Relaxed surfaces of Fe4Rh3Ir9 (Pm-3m)

Miller indices refer to the conventional cell with roughly a = 7.6 Å. A slab's termination, or an adsorbate's site, needn't be the most stable one. Unless it was free, the lattice is the bulk crystal's, which may come from another functional.

A (100) slab (16 Fe, 36 Ir and 12 Rh atoms), relaxed in r2SCAN with the first 32 atoms held:
64
Lattice="7.5851 0 0 0 7.5858 0 0 0 27.676" pbc="T T F"
Ir 1.892 0 10.978
Ir 5.693 0 10.978
Ir 0 1.893 10.978
Ir 3.793 1.898 10.978
Ir 1.897 3.793 10.978
Ir 5.688 3.793 10.978
Ir 0 5.693 10.978
Ir 3.793 5.688 10.978
Rh 0 0 12.889
Ir 3.793 0 12.886
Fe 1.9 1.899 12.88
Fe 5.685 1.899 12.88
Ir 0 3.793 12.887
Ir 3.793 3.793 12.884
Fe 1.9 5.687 12.88
Fe 5.685 5.687 12.88
Rh 1.894 0 14.787
Rh 5.691 0 14.787
Rh 0 1.892 14.787
Ir 3.793 1.894 14.787
Ir 1.892 3.793 14.787
Ir 5.693 3.793 14.787
Rh 0 5.694 14.787
Ir 3.793 5.692 14.787
Rh 0 0 16.685
Ir 3.793 0 16.688
Fe 1.9 1.899 16.693
Fe 5.685 1.899 16.693
Ir 0 3.793 16.687
Ir 3.793 3.793 16.689
Fe 1.9 5.687 16.693
Fe 5.685 5.687 16.693
Rh 1.943 0 7.216
Rh 5.642 0 7.216
Rh 0 1.937 7.222
Rh 0 5.649 7.222
Ir 3.793 1.928 7.28
Ir 1.926 3.792 7.277
Ir 5.659 3.792 7.277
Ir 3.793 5.657 7.28
Rh 0 0 9.037
Ir 3.793 0 9.074
Fe 1.88 1.884 9.054
Fe 5.705 1.884 9.054
Ir 0 3.793 9.075
Ir 3.793 3.793 9.11
Fe 1.88 5.701 9.054
Fe 5.705 5.701 9.054
Ir 1.885 0 18.622
Ir 5.7 0 18.622
Ir 0 1.885 18.611
Ir 3.793 1.894 18.614
Ir 1.897 3.793 18.61
Ir 5.688 3.793 18.61
Ir 0 5.701 18.612
Ir 3.793 5.692 18.614
Fe 1.912 1.929 20.406
Fe 5.673 1.929 20.406
Ir 0 3.793 20.45
Fe 1.912 5.657 20.406
Fe 5.673 5.657 20.406
Rh 0 0 20.503
Ir 3.793 0 20.452
Ir 3.793 3.793 20.461
